Relaxed crystal structures

Tb (Im-3m), relaxed in r2SCAN:
{"group": "Im-3m", "cell": {"a": 4.027}, "sites": [["Tb", "2a", 0, 0, 0]]}

Tb2Al (Pnma), relaxed in r2SCAN:
{"group": "Pnma", "cell": {"a": 6.581, "b": 5.117, "c": 9.469}, "sites": [["Tb", "4c", 0.023, 0.25, 0.208], ["Tb", "4c", 0.1919, 0.25, 0.5751], ["Al", "4c", 0.2125, 0.25, 0.8981]]}

Tb6RhCd5 (Immm), relaxed in r2SCAN:
{"group": "Immm", "cell": {"a": 5.168, "b": 7.48, "c": 15.447}, "sites": [["Tb", "4g", 0, 0.2261, 0], ["Tb", "8l", 0, 0.2664, 0.3445], ["Rh", "2b", 0, 0.5, 0.5], ["Cd", "2c", 0.5, 0.5, 0], ["Cd", "4i", 0, 0, 0.1842], ["Cd", "4j", 0.5, 0, 0.3322]]}

TbAlSi2 (P-3m1), relaxed in r2SCAN:
{"group": "P-3m1", "cell": {"a": 4.115, "c": 10.722}, "sites": [["Tb", "2c", 0, 0, 0.1777], ["Al", "2d", "1/3", "2/3", 0.4137], ["Si", "2d", "1/3", "2/3", 0.0069], ["Si", "2d", "1/3", "2/3", 0.6508]]}

TbDy2Ru (Pnma), relaxed in r2SCAN:
{"group": "Pnma", "cell": {"a": 7.267, "b": 9.164, "c": 6.33}, "sites": [["Tb", "4c", 0.0448, 0.25, 0.1316], ["Dy", "8d", 0.1755, 0.0653, 0.6703], ["Ru", "4c", 0.3868, 0.25, 0.9648]]}

TbDy2Pd (Pnma), relaxed in r2SCAN:
{"group": "Pnma", "cell": {"a": 7.012, "b": 9.782, "c": 6.433}, "sites": [["Tb", "4c", 0.027, 0.25, 0.1359], ["Dy", "8d", 0.176, 0.0621, 0.6769], ["Pd", "4c", 0.386, 0.25, 0.9403]]}

Tb5AgTl4 (P4/mmm), relaxed in r2SCAN:
{"group": "P4/mmm", "cell": {"a": 3.605, "c": 20.3}, "sites": [["Tb", "1a", 0, 0, 0], ["Tb", "2g", 0, 0, 0.2063], ["Tb", "2g", 0, 0, 0.4107], ["Ag", "1d", 0.5, 0.5, 0.5], ["Tl", "2h", 0.5, 0.5, 0.1032], ["Tl", "2h", 0.5, 0.5, 0.3098]]}
